Relaxed surfaces of TiGa2O5 (Cmcm)

Miller indices refer to the conventional cell with roughly a = 3.6 Å, b = 9.8 Å, c = 10.0 Å. A slab's termination, or an adsorbate's site, needn't be the most stable one. Unless it was free, the lattice is the bulk crystal's, which may come from another functional.

A (043) slab (24 Ga, 60 O and 12 Ti atoms), relaxed in r2SCAN:
96
Lattice="3.6176 0 0 1.8088 24.8267 0 0 0 27.5274" pbc="T T F"
O 3.618 12.492 7.635
O 1.809 20.479 7.617
O 3.618 18.76 7.682
Ga 1.809 18.39 7.816
O 1.809 16.488 7.882
Ti 3.618 20.887 8.14
Ga 1.809 12.655 8.152
O 3.618 22.667 8.194
O 1.809 7.648 9.316
O 3.618 9.357 9.328
O 1.809 14.145 9.338
Ga 3.618 23.984 9.428
Ga 3.618 7.243 9.5
Ti 1.809 15.986 9.541
O 3.618 5.333 9.597
O 1.809 1.104 9.68
Ti 1.809 9.74 9.837
O 1.809 11.58 9.833
O 1.809 18.223 9.8
O 3.618 20.43 9.915
O 1.809 24.151 9.918
O 3.618 16.418 10.269
Ga 3.618 18.47 10.309
Ga 3.618 1.335 10.353
Ga 1.809 13.186 11.002
O 3.618 3.002 11.261
Ti 3.618 4.881 11.269
O 3.618 23.177 11.43
O 3.618 7.135 11.473
O 1.809 9.33 11.588
O 3.618 13.223 11.615
Ga 3.618 20.968 11.731
O 1.809 15.161 11.766
O 1.809 5.348 11.891
Ga 1.809 7.339 12.008
O 1.809 21.449 12.038
Ti 1.809 23.589 11.974
O 3.618 19.045 12.068
O 3.618 0.609 12.177
Ga 3.618 15.422 12.295
Ga 3.618 2.278 13.115
O 1.809 12.124 13.119
Ga 1.809 9.966 13.379
O 3.618 16.9 13.524
Ti 3.618 12.591 13.612
O 3.618 4.173 13.743
O 1.809 7.977 13.735
O 3.618 10.387 13.691
O 1.809 2.302 13.784
O 3.618 20.914 13.836
O 1.809 23.324 13.792
Ti 3.618 18.71 13.916
O 3.618 14.402 14.003
Ga 1.809 21.335 14.148
Ga 1.809 4.196 14.412
O 1.809 19.178 14.408
Ga 3.618 15.879 15.232
O 1.809 5.866 15.351
O 1.809 9.852 15.489
O 3.618 12.256 15.459
Ga 1.809 23.963 15.519
O 3.618 1.127 15.637
Ti 1.809 7.712 15.554
Ga 3.618 10.333 15.797
O 1.809 16.14 15.762
O 3.618 18.078 15.913
O 1.809 21.971 15.94
O 3.618 8.124 16.098
O 3.618 24.166 16.054
Ti 1.809 1.594 16.259
O 1.809 3.473 16.266
Ga 1.809 18.115 16.525
Ga 1.809 5.14 17.174
Ga 3.618 12.831 17.218
O 3.618 14.883 17.259
O 1.809 7.15 17.609
O 3.618 10.871 17.613
O 1.809 13.079 17.727
O 1.809 19.721 17.694
Ti 1.809 21.561 17.691
O 3.618 5.37 17.847
O 1.809 1.141 17.931
Ti 1.809 15.315 17.987
Ga 3.618 24.059 18.027
Ga 3.618 7.317 18.099
O 1.809 17.156 18.189
O 3.618 21.944 18.199
O 1.809 23.654 18.211
O 3.618 8.634 19.333
Ti 3.618 10.415 19.387
Ga 1.809 18.646 19.376
O 1.809 14.814 19.645
Ga 1.809 12.912 19.711
O 3.618 12.541 19.845
O 1.809 10.822 19.91
O 3.618 18.809 19.893
